Relaxed structures: I-42d CuAlSe2(110) on P-4m2 Si3Ge(112) [diamond structure (110)]

2 cells of CuAlSe2(110) on 2 of Si3Ge(112), with [1-10] along [11-1]; the film is strained by −0.7% and −1.7% in the plane and +0.9% along its normal. The learned potential PET-MAD placed the film on the substrate, for up to three pairs of terminations. DFT then relaxed up to 6 Å on each side of the interface, with the rest of the substrate held and the rest of the film rigid, and the same atoms of each slab alone.

The interface (24 Al, 24 Cu, 24 Ge, 8 H, 48 Se and 72 Si atoms), relaxed in r2SCAN+rVV10:
200
Lattice="0 7.7543 0 -10.9406 0 0 0 0 60.48" pbc="T T F"
H -7.316 5.804 6.846
H -1.846 5.804 6.846
H -7.36 1.839 6.876
H -1.89 1.839 6.876
H -10.412 3.796 6.862
H -4.942 3.796 6.862
H -10.456 7.722 6.888
H -4.986 7.722 6.888
Si -8.218 1.865 8.102
Si -2.747 1.865 8.102
Si -9.533 3.798 8.069
Si -4.063 3.798 8.069
Ge -8.224 5.775 8.086
Ge -2.754 5.775 8.086
Si -9.588 7.719 8.105
Si -4.117 7.719 8.105
Si -6.826 1.853 9.989
Si -1.355 1.853 9.989
Ge -10.935 3.818 9.998
Ge -5.465 3.818 9.998
Si -6.844 5.774 10.025
Si -1.374 5.774 10.025
Si -5.474 7.686 10.017
Si -0.004 7.686 10.017
Ge -8.206 1.874 11.941
Ge -2.736 1.874 11.941
Si -8.204 5.747 11.946
Si -2.733 5.747 11.946
Si -9.567 7.663 11.922
Si -4.096 7.663 11.922
Si -9.575 3.836 11.964
Si -4.104 3.836 11.964
Si -6.838 1.885 13.897
Si -1.368 1.885 13.897
Si -5.47 3.805 13.878
Si 0 3.805 13.878
Si -6.838 5.724 13.859
Si -1.368 5.724 13.859
Ge -5.47 7.682 13.878
Ge 0 7.682 13.878
Si -8.205 1.875 15.816
Si -2.735 1.875 15.816
Si -9.573 3.794 15.797
Si -4.103 3.794 15.797
Ge -8.205 5.752 15.816
Ge -2.735 5.752 15.816
Si -9.573 7.71 15.836
Si -4.103 7.71 15.836
Si -6.838 1.865 17.736
Si -1.368 1.865 17.736
Ge -5.47 3.823 17.755
Ge 0 3.823 17.755
Si -6.838 5.781 17.774
Si -1.368 5.781 17.774
Si -5.47 7.7 17.755
Si 0 7.7 17.755
Ge -8.205 1.893 19.694
Ge -2.735 1.893 19.694
Si -9.573 3.851 19.713
Si -4.103 3.851 19.713
Si -8.205 5.77 19.694
Si -2.735 5.77 19.694
Si -9.573 7.69 19.674
Si -4.103 7.69 19.674
Si -5.47 3.841 21.632
Si 0 3.841 21.632
Si -6.838 5.76 21.613
Si -1.368 5.76 21.613
Ge -5.47 7.718 21.632
Ge 0 7.718 21.632
Si -6.838 1.922 21.651
Si -1.368 1.922 21.651
Si -8.205 1.911 23.571
Si -2.735 1.911 23.571
Si -9.573 3.831 23.551
Si -4.103 3.831 23.551
Ge -8.205 5.789 23.571
Ge -2.735 5.789 23.571
Si -9.573 7.746 23.59
Si -4.103 7.746 23.59
Si -6.842 1.883 25.497
Si -1.37 1.889 25.503
Ge -10.936 3.843 25.503
Ge -5.472 3.84 25.501
Si -6.834 5.804 25.54
Si -1.366 5.797 25.534
Si -5.468 7.724 25.504
Si -0.004 7.721 25.501
Si -4.092 3.866 27.444
Si -9.572 7.701 27.41
Si -4.14 7.693 27.437
Ge -8.218 1.915 27.46
Ge -2.753 1.883 27.472
Si -9.599 3.861 27.47
Si -8.224 5.771 27.463
Si -2.75 5.8 27.453
Si -6.723 1.86 29.318
Si -1.207 1.97 29.3
Si -1.289 5.713 29.302
Si -6.716 5.819 29.287
Si -5.44 3.836 29.373
Ge -10.894 7.69 29.394
Si -10.802 3.873 29.479
Ge -5.309 7.72 29.512
Al -9.369 0.026 31.302
Cu -9.448 3.797 31.256
Al -3.932 3.908 31.285
Cu -3.901 7.665 31.332
Se -7.918 1.938 31.378
Se -2.49 1.891 31.385
Se -7.967 5.748 31.394
Se -2.438 5.779 31.385
Cu -6.551 1.917 33.327
Cu -1.064 5.785 33.332
Al -1.015 1.911 33.352
Se -5.12 3.836 33.379
Se -10.594 3.855 33.393
Al -6.481 5.781 33.356
Se -10.593 7.718 33.375
Se -5.136 7.739 33.4
Se -2.391 1.908 35.319
Se -7.863 5.786 35.32
Se -7.859 1.911 35.356
Al -9.251 3.843 35.362
Cu -3.782 3.854 35.369
Se -2.386 5.79 35.352
Cu -9.257 7.73 35.367
Al -3.783 7.721 35.362
Al -6.524 1.911 37.341
Cu -1.065 1.908 37.343
Se -10.607 3.852 37.332
Cu -6.536 5.786 37.343
Al -1.054 5.788 37.341
Se -5.136 7.729 37.332
Se -5.133 3.844 37.352
Se -10.603 7.721 37.352
Se -7.868 1.906 39.322
Se -2.401 1.914 39.341
Cu -9.271 3.849 39.328
Al -3.789 3.85 39.331
Se -7.871 5.791 39.341
Se -2.398 5.783 39.322
Al -9.259 7.727 39.331
Cu -3.801 7.726 39.328
Cu -6.536 1.908 41.321
Al -1.054 1.911 41.319
Se -10.603 3.844 41.33
Se -5.136 3.852 41.31
Al -6.524 5.788 41.319
Cu -1.065 5.786 41.321
Se -10.607 7.729 41.31
Se -5.133 7.721 41.33
Se -7.871 1.914 43.319
Se -2.398 1.906 43.3
Al -9.259 3.85 43.309
Cu -3.801 3.849 43.306
Se -7.868 5.783 43.3
Se -2.401 5.791 43.319
Cu -9.271 7.726 43.306
Al -3.789 7.727 43.309
Al -6.524 1.911 45.297
Cu -1.065 1.908 45.299
Se -5.133 3.844 45.308
Se -10.607 3.852 45.288
Cu -6.536 5.786 45.299
Al -1.054 5.788 45.297
Se -10.603 7.721 45.308
Se -5.136 7.729 45.288
Se -7.868 1.906 47.278
Se -2.401 1.914 47.297
Cu -9.271 3.849 47.284
Al -3.789 3.85 47.287
Se -7.871 5.791 47.297
Se -2.398 5.783 47.278
Al -9.259 7.727 47.287
Cu -3.801 7.726 47.284
Cu -6.548 1.897 49.316
Al -1.072 1.943 49.278
Se -10.59 3.846 49.269
Se -5.164 3.867 49.269
Al -6.542 5.82 49.278
Cu -1.077 5.774 49.316
Se -10.634 7.744 49.269
Se -5.12 7.723 49.269
Se -2.483 1.96 51.194
Se -7.953 5.838 51.194
Se -7.94 1.809 51.267
Al -9.225 3.81 51.264
Se -2.47 5.687 51.267
Al -3.755 7.687 51.264
Cu -4.157 3.786 51.489
Cu -9.627 7.663 51.489
Cu -0.619 1.826 52.601
Al -6.003 2.076 52.605
Cu -6.089 5.704 52.601
Al -0.533 5.953 52.605
Se -5.045 0.014 53.24
Se -10.515 3.891 53.24
Se -10.586 0.016 53.659
Se -5.115 3.893 53.659

The strained slab of I-42d CuAlSe2(110) alone (24 Al, 24 Cu and 48 Se atoms), relaxed in r2SCAN+rVV10:
96
Lattice="0 7.7543 0 -10.9406 0 0 0 0 35.84" pbc="T T F"
Se -7.837 1.952 6.563
Se -2.365 5.83 6.563
Se -2.319 1.951 6.975
Se -7.789 5.828 6.975
Al -8.735 0.141 7.632
Cu -8.824 3.761 7.61
Al -3.265 4.018 7.632
Cu -3.353 7.638 7.61
Cu -6.876 1.843 8.73
Cu -1.406 5.721 8.732
Se -5.211 0.013 9.03
Al -1.027 1.866 8.958
Se -5.208 3.739 8.962
Se -10.682 3.89 9.03
Al -6.498 5.743 8.958
Se -10.679 7.617 8.962
Cu -3.811 3.829 10.918
Cu -9.281 7.706 10.918
Se -7.891 1.919 10.954
Se -2.379 1.905 10.96
Al -9.274 3.873 10.959
Se -7.849 5.782 10.959
Se -2.421 5.796 10.955
Al -3.804 7.751 10.959
Al -6.523 1.905 12.947
Cu -1.064 1.902 12.949
Se -10.605 3.845 12.938
Cu -6.534 5.779 12.949
Al -1.053 5.782 12.947
Se -5.135 7.723 12.938
Se -5.132 3.838 12.958
Se -10.602 7.715 12.958
Se -7.867 1.899 14.928
Se -2.4 1.907 14.947
Cu -9.27 3.842 14.934
Al -3.788 3.843 14.937
Se -7.87 5.785 14.947
Se -2.396 5.777 14.928
Al -9.258 7.72 14.937
Cu -3.799 7.719 14.934
Cu -6.534 1.902 16.927
Al -1.053 1.905 16.925
Se -10.602 3.838 16.936
Se -5.135 3.845 16.916
Al -6.523 5.782 16.925
Cu -1.064 5.779 16.927
Se -10.605 7.723 16.916
Se -5.132 7.715 16.936
Se -7.87 1.907 18.925
Se -2.396 1.899 18.906
Al -9.258 3.843 18.915
Cu -3.799 3.842 18.912
Se -7.867 5.777 18.906
Se -2.4 5.785 18.925
Cu -9.27 7.719 18.912
Al -3.788 7.72 18.915
Al -6.523 1.905 20.903
Cu -1.064 1.902 20.905
Se -10.605 3.845 20.894
Se -5.132 3.838 20.914
Cu -6.534 5.779 20.905
Al -1.053 5.782 20.903
Se -10.602 7.715 20.914
Se -5.135 7.723 20.894
Se -7.867 1.899 22.884
Se -2.4 1.907 22.903
Cu -9.27 3.842 22.89
Al -3.788 3.843 22.893
Se -7.87 5.785 22.903
Se -2.396 5.777 22.884
Al -9.258 7.72 22.893
Cu -3.799 7.719 22.89
Cu -6.546 1.89 24.922
Al -1.071 1.936 24.884
Se -10.589 3.84 24.875
Se -5.162 3.86 24.875
Al -6.541 5.813 24.884
Cu -1.076 5.767 24.922
Se -10.633 7.737 24.875
Se -5.118 7.717 24.875
Se -2.481 1.954 26.801
Se -7.952 5.831 26.801
Se -7.939 1.803 26.873
Al -9.224 3.804 26.869
Se -2.468 5.68 26.873
Al -3.754 7.681 26.869
Cu -4.155 3.78 27.095
Cu -9.626 7.657 27.095
Cu -0.617 1.82 28.207
Al -6.002 2.07 28.211
Cu -6.088 5.697 28.207
Al -0.532 5.947 28.211
Se -5.044 0.008 28.846
Se -10.514 3.885 28.846
Se -10.584 0.009 29.265
Se -5.114 3.886 29.265
